Relaxed structures: Fm-3m Ni(111) on R-3 ZnGeO3(0001)

4 cells of Ni(111) on 1 of ZnGeO3(0001), with [1-10] along [1-210]; the film is strained by +1.2% and +1.2% in the plane and −1.3% along its normal. The learned potential PET-MAD placed the film on the substrate, for up to three pairs of terminations. DFT then relaxed up to 6 Å on each side of the interface, with the rest of the substrate held and the rest of the film rigid, and the same atoms of each slab alone.

The interface (Ge8Ni24O24Zn8), relaxed in r2SCAN+rVV10:
64
Lattice="4.9655 0 0 -2.4827 4.3002 0 0 0 43.2" pbc="T T F"
Zn -2.481 4.299 7.25
O 1.858 0.025 7.527
O 4.014 1.595 7.527
O 1.577 2.681 7.53
Ge -0.001 2.866 8.486
Ge 2.482 1.433 8.644
O 0.867 1.595 9.636
O -1.532 2.75 9.638
O 0.666 4.253 9.638
Zn -2.482 4.299 10.458
Zn 0 2.867 11.352
O 1.509 0.121 12.14
O 4.107 1.246 12.14
O 1.833 2.933 12.14
Ge 2.483 1.433 13.048
Ge 0 0 13.345
O 3.342 0.187 14.254
O 0.974 1.313 14.254
O 3.132 2.8 14.254
Zn 0 2.867 15.031
Zn 2.483 1.433 15.959
O -0.65 1.5 16.736
O 1.509 2.988 16.736
O -0.859 4.113 16.736
Ge 0 0 17.644
Ge 0 2.867 17.941
O 0.65 1.367 18.85
O -1.624 3.054 18.85
O 0.974 4.179 18.85
Zn 2.483 1.433 19.605
Zn 2.482 4.3 20.558
O 1.83 0.045 21.335
O 4.009 1.562 21.334
O 1.606 2.691 21.335
Ge -0.001 2.866 22.321
Ge 2.482 1.432 22.474
O 0.896 1.609 23.438
O -1.538 2.717 23.437
O 0.639 4.271 23.439
Zn -2.482 4.298 24.036
Ni 2.479 1.44 26.05
Ni 0.016 1.458 26.086
Ni -1.244 3.566 26.098
Ni 1.209 3.598 26.086
Ni 1.243 0.713 28.036
Ni 3.725 0.726 28.036
Ni 2.472 2.87 28.036
Ni -0.001 2.869 28.079
Ni 2.491 0.001 30.032
Ni -1.239 2.147 30.031
Ni 1.25 2.145 30.025
Ni -2.476 4.298 30.034
Ni 0.012 1.428 32.03
Ni 2.495 1.428 32.03
Ni -1.229 3.578 32.03
Ni 1.253 3.578 32.03
Ni 1.253 0.711 34.006
Ni 3.736 0.711 34.006
Ni 0.012 2.861 34.006
Ni 2.495 2.861 34.006
Ni -1.229 2.144 35.982
Ni 1.253 2.144 35.982
Ni -2.471 4.294 35.982
Ni 0.012 4.294 35.982

The strained slab of Fm-3m Ni(111) alone (Ni24), relaxed in r2SCAN+rVV10:
24
Lattice="4.9655 0 0 -2.4827 4.3002 0 0 0 23.04" pbc="T T F"
Ni -0.003 1.436 6.572
Ni 2.479 1.436 6.572
Ni -1.245 3.587 6.572
Ni 1.238 3.587 6.572
Ni 1.237 0.72 8.534
Ni 3.72 0.72 8.534
Ni -0.004 2.87 8.534
Ni 2.479 2.87 8.534
Ni 0.001 0 10.515
Ni 2.484 0 10.515
Ni -1.24 2.15 10.515
Ni 1.243 2.15 10.515
Ni 0.001 1.434 12.508
Ni 2.484 1.434 12.508
Ni -1.24 3.584 12.508
Ni 1.243 3.584 12.508
Ni 1.243 0.717 14.484
Ni 3.725 0.717 14.484
Ni 0.001 2.867 14.484
Ni 2.484 2.867 14.484
Ni 0.001 0 16.46
Ni 2.484 0 16.46
Ni -1.24 2.15 16.46
Ni 1.243 2.15 16.46
